Relaxed point defects in In7Te10 (R32)

Each is one defect in a periodic cell, named by the atoms that it adds and removes. Nearby atoms may have rearranged, and its site needn't be the most stable one. Unless it was free, the lattice is the bulk crystal's, which may come from another functional.

One interstitial In atom (In29Te40, charge -3), relaxed in r2SCAN+rVV10:
69
Lattice="-7.4991 -12.9888 0 -14.9981 0 0 0 -8.6592 -12.6777" pbc="T T T"
Te -10.583 -16.443 -12.64
Te -7.437 -13.176 -12.603
Te -18.851 -19.489 -11.837
In -14.918 -19.806 -11.661
Te -12.053 -19.877 -11.536
In -13.061 -15.945 -11.521
Te -14.336 -13.386 -11.445
In -5.842 -17.148 -11.295
In -4.276 -9.693 -11.252
In -14.872 -8.465 -11.288
In -17.79 -16.505 -11.088
In -11.919 -11.908 -11.109
Te -8.17 -18.956 -10.334
Te -16.72 -10.475 -10.291
Te -12.387 -9.301 -10.15
In -3.872 -13.086 -9.657
Te -6.277 -10.837 -9.733
Te -9.972 -12.984 -9.491
Te -6.226 -15.082 -9.068
Te -8.381 -6.845 -8.976
Te -12.431 -16.757 -8.841
Te -16.594 -15.234 -8.396
In -6.414 -8.655 -7.978
In -11.877 -14.155 -7.894
In -14.976 -17.446 -7.738
In -19.129 -16.233 -7.745
Te -3.826 -7.315 -7.702
In -14.769 -6.091 -7.703
Te -14.301 -12.655 -7.563
In -17.293 -9.68 -7.618
Te -11.917 -6.081 -7.587
In -12.909 -10.183 -7.525
Te -7.607 -13.001 -6.505
Te -18.077 -12.017 -6.361
Te -15.003 -8.607 -6.367
Te -1.446 -4.405 -6.297
Te -10.589 -9.491 -6.203
In -5.56 -11.488 -5.269
In -7.257 -15.523 -5.196
Te -11.301 -14.304 -5.105
In -9.784 -11.873 -5.087
Te -6.823 -8.959 -5.143
In -7.44 -4.517 -4.977
Te -19.447 -15.672 -4.942
In -4.345 -7.54 -4.893
In -13.881 -13.108 -4.773
In -11.891 -5.539 -4.772
Te -15.743 -15.005 -3.88
Te -4.842 -4.932 -3.937
Te -9.334 -6.325 -3.822
Te -17.437 -8.739 -3.332
Te -13.883 -10.847 -3.214
Te -13.81 -6.618 -3.13
Te -20.005 -12.497 -2.721
Te -0.77 -2.534 -2.515
Te -9.31 -11.084 -2.396
In -19.322 -9.92 -1.702
In -11.902 -11.913 -1.632
Te -6.694 -8.372 -1.631
In -13.825 -4.355 -1.566
In -7.449 -13.02 -1.386
In -5.358 -5.926 -1.299
Te -4.356 -1.761 -1.326
In -9.792 -5.447 -1.156
Te -11.294 -3.027 -1.2
In -7.23 -1.926 -1.153
Te -16.528 -13.049 -0.158
Te -15.242 -8.581 -0.017
Te -3.044 -5.242 -0.034

One interstitial In atom (In29Te40, charge +2, atomic moments summing to 0.6 μB), relaxed in r2SCAN+rVV10:
69
Lattice="-7.4991 -12.9888 0 -14.9981 0 0 0 -8.6592 -12.6777" pbc="T T T"
Te -10.524 -16.376 -12.579
Te -7.569 -12.973 -12.621
Te -8.996 -8.745 -12.499
Te -11.993 -19.866 -11.465
In -14.815 -19.748 -11.469
In -17.375 -16.152 -11.464
In -12.995 -15.84 -11.508
Te -14.419 -13.371 -11.499
Te -18.843 -18.578 -11.407
In -15.188 -8.597 -11.34
In -12.069 -11.847 -11.238
In -6.379 -17.269 -11.121
In -4.408 -9.708 -11.131
Te -12.537 -9.217 -10.303
Te -8.355 -19.072 -10.209
Te -16.892 -10.56 -10.168
Te -10.04 -12.977 -9.681
Te -6.339 -15.046 -9.515
In -9.256 -9.977 -9.537
Te -6.277 -10.825 -9.357
Te -12.491 -16.669 -8.819
Te -16.849 -15.29 -8.801
Te -8.26 -6.792 -8.786
In -19.392 -16.135 -7.91
In -11.91 -14.066 -7.894
In -6.23 -8.509 -7.792
In -15.056 -17.185 -7.689
Te -14.302 -12.547 -7.608
In -12.996 -10.033 -7.612
In -14.825 -6.055 -7.558
Te -11.99 -5.998 -7.59
In -17.299 -9.695 -7.479
Te -3.734 -7.239 -7.513
Te -10.419 -9.57 -6.599
Te -9.045 -17.262 -6.367
Te -7.508 -12.919 -6.404
Te -18.078 -12.082 -6.371
Te -14.988 -8.588 -6.254
In -7.346 -15.48 -5.172
Te -19.514 -15.554 -5.12
Te -11.332 -14.235 -5.114
In -9.779 -11.867 -5.121
In -5.428 -11.484 -5.078
Te -6.767 -8.972 -5.051
In -7.596 -4.302 -4.911
In -13.879 -12.942 -4.798
In -11.918 -5.409 -4.793
In -4.36 -7.419 -4.719
Te -15.871 -14.733 -3.871
Te -9.376 -6.263 -3.885
Te -4.99 -4.804 -3.878
Te -13.865 -10.739 -3.159
Te -13.852 -6.538 -3.197
Te -17.467 -8.616 -3.14
Te -9.363 -10.934 -2.487
Te -0.88 -2.46 -2.524
Te -19.978 -12.372 -2.419
In -11.892 -11.82 -1.582
In -13.934 -4.299 -1.624
In -19.391 -9.748 -1.534
In -7.594 -12.938 -1.441
Te -11.376 -2.996 -1.295
Te -6.79 -8.219 -1.246
In -5.438 -5.725 -1.214
In -9.871 -5.405 -1.229
In -7.334 -1.836 -1.246
Te -4.507 -1.685 -1.224
Te -15.094 -8.619 -0.091
Te -3.036 -5.133 -0.032

One interstitial In atom (In29Te40, charge -2, atomic moments summing to 0.5 μB), relaxed in r2SCAN+rVV10:
69
Lattice="-7.4991 -12.9888 0 -14.9981 0 0 0 -8.6592 -12.6777" pbc="T T T"
Te -10.584 -16.425 -12.637
Te -7.46 -13.076 -12.612
Te -18.891 -19.599 -11.764
In -14.877 -19.813 -11.588
Te -12.011 -19.838 -11.481
In -17.82 -16.276 -11.459
In -13.06 -15.93 -11.511
Te -14.332 -13.381 -11.416
In -4.333 -9.677 -11.259
In -14.884 -8.499 -11.283
In -5.642 -17.383 -11.198
In -11.901 -11.925 -11.12
Te -8.073 -18.94 -10.321
Te -16.761 -10.466 -10.281
Te -12.439 -9.36 -10.086
In -3.928 -13.046 -9.666
Te -6.314 -10.8 -9.664
Te -9.969 -13.019 -9.507
Te -6.298 -15.273 -9.356
Te -8.362 -6.901 -8.91
Te -12.473 -16.769 -8.838
Te -16.757 -15.39 -8.741
In -11.87 -14.176 -7.885
In -6.373 -8.642 -7.906
In -15.038 -17.425 -7.773
In -19.241 -16.294 -7.801
Te -3.816 -7.312 -7.671
Te -14.333 -12.722 -7.578
In -17.297 -9.69 -7.601
In -14.764 -6.145 -7.643
Te -11.922 -6.144 -7.577
In -12.965 -10.247 -7.478
Te -7.576 -13.035 -6.527
Te -18.052 -12.047 -6.366
Te -10.582 -9.568 -6.252
Te -15.024 -8.646 -6.304
Te -1.448 -4.404 -6.321
In -5.535 -11.539 -5.257
In -7.269 -15.538 -5.18
Te -11.312 -14.338 -5.071
In -9.799 -11.933 -5.108
Te -6.798 -9.018 -5.077
Te -19.443 -15.668 -5.035
In -7.532 -4.453 -5.002
In -4.353 -7.551 -4.856
In -13.867 -13.072 -4.778
In -11.878 -5.549 -4.764
Te -4.929 -4.928 -3.968
Te -15.784 -14.932 -3.879
Te -9.318 -6.334 -3.822
Te -13.852 -10.803 -3.227
Te -17.434 -8.661 -3.245
Te -13.81 -6.604 -3.123
Te -19.97 -12.495 -2.693
Te -9.256 -11.046 -2.454
Te -0.758 -2.498 -2.51
In -11.867 -11.797 -1.607
In -19.268 -9.944 -1.649
In -13.842 -4.352 -1.543
In -7.437 -12.987 -1.387
Te -4.363 -1.662 -1.38
In -5.328 -5.758 -1.276
Te -6.582 -8.288 -1.237
In -9.808 -5.427 -1.164
Te -11.308 -3.016 -1.227
In -7.19 -1.897 -1.23
Te -2.961 -4.99 -0.137
Te -8.931 -0.105 -0.099
Te -15.248 -8.601 0

One interstitial Te atom (In28Te41, charge +2), loosely relaxed in r2SCAN+rVV10:
69
Lattice="-7.4991 -12.9888 0 -14.9981 0 0 0 -8.6592 -12.6777" pbc="T T T"
Te -3.642 -13.98 -11.896
In -14.731 -19.836 -11.561
Te -11.9 -19.904 -11.526
Te -18.725 -18.684 -11.451
In -12.858 -15.835 -11.521
Te -14.286 -13.38 -11.544
In -17.166 -16.301 -11.409
In -6.271 -17.446 -11.264
In -11.907 -11.793 -11.297
In -15.006 -8.679 -11.34
In -4.31 -9.753 -11.17
Te -16.772 -10.616 -10.266
Te -12.412 -9.207 -10.323
Te -8.264 -19.139 -10.23
Te -6.084 -15.027 -9.755
Te -9.972 -12.818 -9.616
Te -6.222 -10.869 -9.551
Te -12.345 -16.699 -8.853
Te -8.164 -6.846 -8.869
Te -16.628 -15.396 -8.76
Te -8.734 -15.741 -8.609
In -11.824 -14.057 -7.973
In -19.188 -16.173 -7.909
In -6.205 -8.653 -7.936
In -14.851 -17.388 -7.699
Te -14.22 -12.573 -7.663
In -12.794 -10.128 -7.651
In -14.569 -6.361 -7.685
Te -11.786 -6.027 -7.674
In -17.234 -9.756 -7.601
Te -3.679 -7.312 -7.589
Te -10.367 -9.54 -6.503
Te -7.367 -12.932 -6.426
Te -17.875 -12.067 -6.282
Te -14.898 -8.739 -6.304
Te -1.079 -4.4 -6.318
Te -11.207 -14.295 -5.195
In -9.731 -11.875 -5.204
Te -19.31 -15.581 -5.15
In -5.3 -11.493 -5.128
Te -6.673 -9.007 -5.137
In -7.111 -15.336 -5.007
In -13.741 -12.972 -4.861
In -11.76 -5.468 -4.852
In -7.349 -4.348 -4.925
In -4.264 -7.524 -4.803
Te -15.685 -14.81 -3.948
Te -9.22 -6.288 -3.937
Te -4.747 -4.899 -3.829
Te -13.854 -6.475 -3.373
Te -13.709 -10.76 -3.241
Te -17.351 -8.557 -3.119
Te -19.884 -12.412 -2.465
Te -9.259 -11.025 -2.54
Te -0.796 -2.513 -2.475
In -11.789 -11.879 -1.633
In -19.251 -9.804 -1.587
In -13.788 -4.339 -1.645
In -7.493 -12.943 -1.433
Te -11.278 -3.005 -1.388
Te -6.728 -8.334 -1.338
In -5.471 -5.796 -1.26
In -9.808 -5.429 -1.298
In -7.242 -1.75 -1.272
Te -4.41 -1.738 -1.271
Te -16.444 -12.971 -0.051
Te -14.952 -8.607 -0.141
Te -10.515 -7.8 -0.12
Te -7.543 -4.301 -0.04

One interstitial Te atom (In28Te41, charge +4), loosely relaxed in r2SCAN+rVV10:
69
Lattice="-7.4991 -12.9888 0 -14.9981 0 0 0 -8.6592 -12.6777" pbc="T T T"
Te -7.646 -12.798 -12.59
Te -11.96 -19.784 -11.553
In -14.79 -19.806 -11.514
Te -14.424 -13.195 -11.488
In -15.151 -8.829 -11.496
Te -18.809 -18.806 -11.379
In -13.275 -15.757 -11.394
Te -4.044 -14.138 -11.443
In -6.361 -17.582 -11.167
In -17.348 -16.4 -11.244
In -11.953 -11.78 -11.205
In -4.382 -9.639 -11.122
Te -9.406 -15.527 -10.749
Te -8.34 -19.331 -10.266
Te -12.562 -9.195 -10.341
Te -16.902 -10.58 -10.154
Te -6.245 -10.803 -9.482
Te -6.048 -15.327 -9.42
Te -9.977 -12.883 -9.411
Te -12.339 -16.761 -8.931
Te -8.18 -6.849 -8.809
Te -16.554 -15.46 -8.686
In -11.975 -14.193 -7.854
In -6.174 -8.59 -7.864
In -18.986 -16.396 -7.746
In -13.03 -10.116 -7.686
In -14.566 -6.281 -7.722
In -14.766 -17.443 -7.633
Te -14.326 -12.632 -7.626
In -17.264 -9.666 -7.477
Te -11.735 -6.234 -7.526
Te -8.13 -16.684 -7.383
Te -10.253 -10.351 -7.371
Te -3.68 -7.209 -7.43
Te -7.291 -12.909 -6.439
Te -17.872 -12.035 -6.236
Te -14.904 -8.604 -6.197
In -7.013 -15.387 -5.172
In -9.709 -12.077 -5.232
Te -11.313 -14.402 -5.119
In -5.285 -11.405 -5.102
Te -6.747 -8.983 -5.093
Te -19.221 -15.649 -5.037
In -7.218 -4.314 -4.86
In -13.81 -12.959 -4.818
In -11.711 -5.518 -4.756
In -4.341 -7.511 -4.661
Te -15.716 -14.822 -3.918
Te -9.11 -6.252 -3.881
Te -4.737 -4.929 -3.545
Te -13.745 -10.713 -3.258
Te -17.423 -8.666 -3.074
Te -13.483 -6.684 -2.984
Te -9.34 -11.014 -2.66
Te -0.839 -2.654 -2.725
Te -19.988 -12.408 -2.472
In -7.624 -13.056 -1.601
In -11.847 -11.851 -1.635
In -13.81 -4.295 -1.613
In -19.343 -9.832 -1.509
In -9.775 -5.043 -1.459
Te -11.394 -2.772 -1.28
In -7.251 -1.664 -1.254
Te -6.843 -8.384 -1.209
Te -4.416 -1.688 -1.209
In -5.682 -5.827 -1.05
Te -10.944 -7.372 -0.325
Te -16.492 -12.874 -0.104
Te -15.172 -8.578 -0.121

One interstitial Te atom (In28Te41, charge -2), relaxed in r2SCAN+rVV10:
69
Lattice="-7.4991 -12.9888 0 -14.9981 0 0 0 -8.6592 -12.6777" pbc="T T T"
Te -17.988 -13.91 -12.594
Te -11.977 -19.971 -11.454
In -14.829 -19.874 -11.519
In -12.856 -15.894 -11.478
Te -14.182 -13.383 -11.497
Te -18.716 -18.676 -11.354
In -8.02 -16.379 -11.409
In -17.291 -16.325 -11.415
In -15.014 -8.781 -11.28
In -11.784 -11.828 -11.205
In -4.311 -9.825 -11.113
Te -8.336 -19.29 -10.353
Te -12.378 -9.242 -10.286
Te -16.8 -10.735 -10.181
Te -5.492 -14.717 -9.656
Te -9.856 -13.022 -9.656
Te -6.308 -10.87 -9.56
Te -12.149 -16.751 -8.865
Te -16.456 -15.42 -8.803
Te -8.208 -6.862 -8.823
Te -7.627 -15.901 -8.304
In -11.701 -14.103 -7.935
In -6.253 -8.698 -7.895
In -14.727 -17.41 -7.773
In -19.013 -16.134 -7.832
In -14.839 -5.87 -7.78
Te -11.952 -5.97 -7.657
Te -14.112 -12.602 -7.645
In -12.828 -10.062 -7.589
Te -3.735 -7.378 -7.589
In -17.169 -9.753 -7.527
Te -10.409 -9.504 -6.398
Te -14.875 -8.572 -6.412
Te -7.407 -12.854 -6.242
Te -17.896 -12.077 -6.238
Te -1.48 -4.884 -5.724
In -7.296 -15.615 -5.377
Te -19.426 -15.603 -5.061
Te -11.162 -14.268 -5.135
In -9.721 -11.801 -5.057
Te -6.689 -9 -5.107
In -5.287 -11.473 -5.013
In -7.339 -4.372 -4.996
In -11.855 -5.467 -4.873
In -13.717 -13.003 -4.838
In -4.259 -7.513 -4.77
Te -15.67 -14.843 -3.96
Te -9.245 -6.258 -4.023
Te -4.815 -4.89 -3.836
Te -13.694 -10.785 -3.226
Te -13.649 -6.633 -3.155
Te -17.395 -8.689 -3.132
Te -0.733 -2.548 -2.576
Te -19.867 -12.399 -2.379
Te -9.24 -11.094 -2.355
In -11.823 -11.915 -1.555
In -13.792 -4.35 -1.641
Te -6.663 -8.34 -1.518
In -7.44 -13.106 -1.373
In -19.261 -9.783 -1.386
In -9.774 -5.424 -1.377
Te -11.25 -3.012 -1.331
In -5.338 -5.921 -1.216
In -7.258 -1.862 -1.238
Te -4.411 -1.775 -1.241
Te -10.726 -7.867 -0.454
Te -16.463 -13.007 -0.12
Te -14.944 -8.654 -0.054
Te -7.497 -4.429 -0.014

One interstitial Te atom (In28Te41, charge -4), loosely relaxed in r2SCAN+rVV10:
69
Lattice="-7.4991 -12.9888 0 -14.9981 0 0 0 -8.6592 -12.6777" pbc="T T T"
Te -16.44 -21.611 -12.648
Te -14.968 -17.366 -12.6
In -17.255 -16.188 -11.483
In -12.66 -15.837 -11.49
Te -13.984 -13.338 -11.433
In -11.119 -11.625 -11.364
In -14.796 -19.862 -11.289
Te -18.83 -18.57 -11.337
In -15.145 -8.646 -11.272
In -6.369 -17.255 -11.114
In -4.438 -9.767 -11.073
Te -12.031 -19.977 -10.834
Te -9.859 -15.102 -10.795
Te -8.436 -19.018 -10.347
Te -16.876 -10.64 -10.178
Te -12.603 -9.118 -10.242
Te -6.161 -14.962 -9.645
Te -6.309 -10.925 -9.4
Te -9.847 -13.057 -8.875
Te -16.813 -15.376 -8.796
Te -12.554 -16.865 -8.738
Te -8.386 -6.939 -8.635
In -19.403 -16.147 -7.92
In -6.31 -8.691 -7.784
In -15.122 -17.35 -7.678
In -11.928 -14.365 -7.655
In -12.972 -10.169 -7.673
In -14.898 -6.148 -7.678
Te -14.261 -12.709 -7.644
Te -12.049 -6.022 -7.621
In -17.315 -9.796 -7.507
Te -3.784 -7.375 -7.477
Te -10.36 -9.914 -6.741
Te -8.992 -17.199 -6.501
Te -15 -8.654 -6.324
Te -7.422 -13.045 -6.227
Te -17.967 -12.101 -6.176
Te -19.426 -15.635 -5.147
In -7.262 -15.627 -5.077
In -9.833 -12.022 -5.021
Te -6.71 -9.106 -4.988
Te -11.386 -14.386 -4.87
In -5.386 -11.617 -4.923
In -7.575 -4.381 -4.915
In -13.885 -12.962 -4.811
In -11.864 -5.495 -4.803
In -4.25 -7.619 -4.687
Te -9.317 -6.391 -3.994
Te -15.791 -14.8 -3.869
Te -4.957 -4.951 -3.925
Te -13.728 -10.561 -3.648
Te -14.063 -6.392 -3.396
Te -17.383 -8.688 -2.965
Te -9.213 -11.038 -2.512
Te -0.779 -2.594 -2.436
Te -19.92 -12.461 -2.251
Te -11.251 -3.151 -1.825
In -13.735 -4.38 -1.522
In -7.619 -13.033 -1.372
In -19.368 -9.809 -1.45
In -12.071 -11.15 -1.326
Te -6.728 -8.186 -1.237
In -5.361 -5.666 -1.203
In -7.212 -1.693 -1.234
Te -4.447 -1.402 -1.184
In -9.889 -5.587 -1.14
Te -11.131 -8.192 -0.967
Te -7.504 -4.231 -0.07
Te -17.916 -5.154 -0.043

One interstitial Te atom (In28Te41, charge +1, atomic moments summing to 0.6 μB), loosely relaxed in r2SCAN+rVV10:
69
Lattice="-7.4991 -12.9888 0 -14.9981 0 0 0 -8.6592 -12.6777" pbc="T T T"
Te -3.686 -13.978 -11.915
In -14.733 -19.819 -11.586
Te -11.902 -19.903 -11.54
Te -18.765 -18.667 -11.458
In -12.88 -15.835 -11.508
Te -14.283 -13.372 -11.52
In -17.206 -16.289 -11.357
In -6.319 -17.422 -11.305
In -11.895 -11.798 -11.261
In -14.981 -8.696 -11.341
In -4.315 -9.753 -11.182
Te -16.777 -10.616 -10.275
Te -12.4 -9.202 -10.297
Te -8.258 -19.167 -10.241
Te -6.253 -15 -9.898
Te -9.979 -12.775 -9.558
Te -6.227 -10.871 -9.569
Te -12.337 -16.722 -8.854
Te -8.158 -6.859 -8.895
Te -8.766 -15.756 -8.668
Te -16.595 -15.4 -8.749
In -11.827 -14.08 -7.971
In -6.195 -8.653 -7.957
In -19.277 -16.013 -7.796
In -14.866 -17.388 -7.726
Te -14.206 -12.562 -7.657
In -14.488 -6.351 -7.717
Te -11.732 -6.023 -7.655
In -12.778 -10.12 -7.631
In -17.223 -9.756 -7.603
Te -3.67 -7.312 -7.596
Te -7.343 -12.981 -6.435
Te -10.384 -9.526 -6.425
Te -17.89 -12.081 -6.318
Te -14.9 -8.725 -6.314
Te -1 -4.391 -6.346
Te -11.198 -14.313 -5.191
In -9.702 -11.903 -5.223
Te -6.678 -9.018 -5.167
In -5.303 -11.505 -5.144
In -7.01 -15.373 -4.984
In -7.354 -4.382 -4.952
Te -19.228 -15.597 -4.875
In -13.716 -12.963 -4.864
In -11.753 -5.467 -4.856
In -4.272 -7.532 -4.811
Te -15.654 -14.818 -3.992
Te -9.215 -6.299 -3.91
Te -4.748 -4.906 -3.843
Te -13.821 -6.492 -3.334
Te -13.714 -10.763 -3.224
Te -17.354 -8.577 -3.142
Te -19.88 -12.406 -2.478
Te -9.243 -11.068 -2.535
Te -0.801 -2.538 -2.483
In -11.784 -11.895 -1.642
In -19.257 -9.797 -1.59
In -13.777 -4.337 -1.625
In -7.474 -12.987 -1.433
Te -6.738 -8.341 -1.403
In -5.507 -5.789 -1.275
In -9.829 -5.41 -1.294
Te -11.287 -2.979 -1.338
In -7.26 -1.748 -1.306
Te -4.421 -1.749 -1.277
Te -16.444 -12.949 -0.081
Te -14.988 -8.581 -0.13
Te -10.53 -7.782 -0.109
Te -7.568 -4.271 -0.052

One interstitial Te atom (In28Te41, charge +3, atomic moments summing to 0.6 μB), relaxed in r2SCAN+rVV10:
69
Lattice="-7.4991 -12.9888 0 -14.9981 0 0 0 -8.6592 -12.6777" pbc="T T T"
Te -7.536 -12.929 -12.653
Te -3.502 -13.926 -12.005
In -14.765 -19.88 -11.494
Te -11.937 -19.87 -11.505
Te -14.351 -13.281 -11.469
Te -18.748 -18.744 -11.42
In -17.259 -16.354 -11.365
In -13.207 -15.847 -11.383
In -15.079 -8.67 -11.419
In -11.935 -11.796 -11.207
In -6.219 -17.372 -11.131
In -4.333 -9.728 -11.115
Te -9.335 -15.575 -10.458
Te -12.479 -9.201 -10.32
Te -8.233 -19.136 -10.245
Te -16.801 -10.544 -10.182
Te -5.897 -15.007 -9.658
Te -6.222 -10.88 -9.495
Te -9.959 -12.905 -9.423
Te -12.391 -16.774 -8.85
Te -8.231 -6.898 -8.824
Te -16.635 -15.443 -8.744
In -6.219 -8.655 -7.888
In -19.166 -16.231 -7.833
In -11.952 -14.186 -7.815
In -14.91 -17.432 -7.687
In -12.989 -10.099 -7.651
Te -14.296 -12.621 -7.61
In -14.72 -6.156 -7.576
Te -11.883 -6.083 -7.581
In -17.262 -9.716 -7.495
Te -3.72 -7.291 -7.521
Te -10.256 -10.15 -7.178
Te -8.807 -17.029 -6.796
Te -7.373 -12.992 -6.41
Te -17.893 -12.07 -6.244
Te -14.925 -8.626 -6.232
In -7.204 -15.509 -5.159
In -9.73 -12 -5.185
Te -19.376 -15.604 -5.077
Te -11.292 -14.364 -5.077
In -5.334 -11.504 -5.119
Te -6.734 -9.037 -5.104
In -7.378 -4.351 -4.921
In -13.82 -12.987 -4.8
In -11.831 -5.459 -4.801
In -4.338 -7.526 -4.743
Te -15.755 -14.838 -3.903
Te -9.252 -6.314 -3.947
Te -4.809 -4.905 -3.786
Te -13.723 -10.737 -3.246
Te -17.425 -8.566 -3.067
Te -13.688 -6.597 -3.116
Te -9.335 -10.987 -2.588
Te -0.818 -2.557 -2.558
Te -19.943 -12.42 -2.462
In -11.84 -11.886 -1.608
In -13.817 -4.306 -1.609
In -7.568 -12.972 -1.515
In -19.327 -9.825 -1.543
In -9.715 -5.198 -1.444
Te -11.322 -2.901 -1.282
Te -6.769 -8.319 -1.218
In -5.482 -5.813 -1.213
In -7.247 -1.733 -1.248
Te -4.413 -1.73 -1.22
Te -16.473 -12.944 -0.084
Te -15.064 -8.674 -0.144
Te -10.745 -7.5 -0.105

One interstitial Te atom (In28Te41, charge -1, atomic moments summing to 0.6 μB), loosely relaxed in r2SCAN+rVV10:
69
Lattice="-7.4991 -12.9888 0 -14.9981 0 0 0 -8.6592 -12.6777" pbc="T T T"
Te -18.112 -13.881 -12.399
Te -12.005 -19.982 -11.463
In -14.847 -19.85 -11.522
Te -14.176 -13.356 -11.507
Te -18.696 -18.676 -11.354
In -7.912 -16.67 -11.401
In -17.236 -16.335 -11.418
In -12.843 -15.859 -11.402
In -15.009 -8.82 -11.309
In -11.783 -11.789 -11.21
In -4.318 -9.833 -11.096
Te -8.444 -19.374 -10.306
Te -12.381 -9.204 -10.287
Te -16.795 -10.733 -10.174
Te -5.529 -14.795 -9.933
Te -9.876 -13.035 -9.681
Te -6.258 -10.926 -9.499
Te -12.179 -16.757 -8.805
Te -16.467 -15.404 -8.8
Te -8.217 -6.867 -8.815
Te -7.728 -15.896 -8.508
In -19.075 -16.112 -7.976
In -11.711 -14.091 -7.928
In -6.266 -8.704 -7.891
In -14.819 -5.862 -7.783
In -14.768 -17.41 -7.745
Te -11.954 -5.957 -7.7
Te -14.108 -12.57 -7.632
In -12.816 -10.032 -7.588
In -17.158 -9.756 -7.516
Te -3.74 -7.392 -7.549
Te -10.383 -9.492 -6.413
Te -14.874 -8.531 -6.412
Te -7.413 -12.903 -6.307
Te -17.863 -12.076 -6.212
Te -1.481 -4.797 -5.783
In -7.332 -15.581 -5.311
Te -19.467 -15.58 -5.186
Te -11.173 -14.253 -5.126
In -9.716 -11.802 -5.084
Te -6.683 -9.041 -5.09
In -5.289 -11.523 -5.033
In -7.331 -4.371 -4.971
In -11.828 -5.435 -4.913
In -13.734 -12.995 -4.827
In -4.256 -7.553 -4.744
Te -9.242 -6.261 -4.013
Te -15.683 -14.847 -3.949
Te -4.779 -4.906 -3.842
Te -13.714 -10.784 -3.206
Te -17.38 -8.655 -3.068
Te -13.554 -6.644 -3.139
Te -0.737 -2.576 -2.547
Te -19.882 -12.412 -2.378
Te -9.252 -11.088 -2.374
In -11.829 -11.929 -1.563
In -13.746 -4.349 -1.644
Te -6.665 -8.329 -1.463
In -7.463 -13.096 -1.395
In -19.251 -9.811 -1.378
In -9.753 -5.387 -1.382
Te -11.23 -2.984 -1.343
In -5.343 -5.877 -1.233
In -7.262 -1.821 -1.232
Te -4.415 -1.787 -1.225
Te -10.583 -7.804 -0.258
Te -16.481 -12.99 -0.108
Te -14.887 -8.617 -0.061
Te -7.49 -4.404 -0.021

In in place of one Te atom (In29Te39, charge +1), relaxed in r2SCAN+rVV10:
68
Lattice="-7.4991 -12.9888 0 -14.9981 0 0 0 -8.6592 -12.6777" pbc="T T T"
Te -10.51 -16.462 -12.61
Te -7.481 -13.134 -12.591
Te -11.885 -19.911 -11.42
Te -18.715 -18.618 -11.446
In -17.315 -16.138 -11.428
In -12.861 -15.736 -11.403
Te -14.26 -13.272 -11.409
In -14.77 -19.528 -11.334
In -15.084 -8.678 -11.28
In -6.29 -17.364 -11.118
In -11.848 -11.805 -11.082
In -4.408 -9.795 -11.131
Te -8.281 -19.133 -10.194
Te -16.86 -10.624 -10.192
Te -12.463 -9.185 -10.242
Te -6.501 -10.781 -9.653
Te -6.256 -15.118 -9.536
Te -9.95 -12.951 -9.46
Te -12.44 -16.729 -8.771
Te -8.354 -6.857 -8.796
Te -16.79 -15.34 -8.745
In -19.343 -16.198 -7.892
In -11.85 -14.119 -7.861
In -6.336 -8.661 -7.91
In -15.029 -17.335 -7.755
Te -14.247 -12.575 -7.561
In -12.922 -10.058 -7.568
Te -3.806 -7.357 -7.58
In -17.301 -9.766 -7.521
In -14.811 -6.126 -7.521
Te -11.976 -6.052 -7.549
Te -9.026 -17.32 -6.351
Te -7.517 -12.984 -6.424
Te -18.025 -12.132 -6.325
Te -10.579 -9.479 -6.258
Te -15.016 -8.662 -6.254
In -7.332 -15.526 -5.16
In -9.793 -11.871 -5.162
Te -19.5 -15.599 -5.11
Te -11.291 -14.29 -5.058
In -5.428 -11.571 -5.123
Te -6.768 -9.067 -5.11
In -7.504 -4.56 -5.015
In -13.884 -13.14 -4.794
In -4.346 -7.561 -4.79
In -11.868 -5.451 -4.759
Te -15.848 -15.01 -4.063
Te -4.924 -4.946 -3.9
Te -9.347 -6.363 -3.845
Te -17.428 -8.667 -3.154
Te -13.786 -6.519 -3.116
Te -14.052 -11.052 -2.903
Te -9.314 -10.998 -2.479
Te -0.783 -2.518 -2.483
Te -19.963 -12.426 -2.434
In -19.344 -9.81 -1.558
In -11.758 -11.943 -1.5
In -13.775 -4.266 -1.539
In -7.562 -12.989 -1.38
In -7.312 -2.169 -1.431
Te -6.748 -8.325 -1.249
In -5.36 -5.855 -1.233
In -9.819 -5.473 -1.187
Te -11.201 -2.992 -1.186
Te -4.396 -1.8 -1.241
In -15.35 -12.601 -0.681
Te -14.967 -8.429 -0.022
Te -3.005 -5.148 -0.021
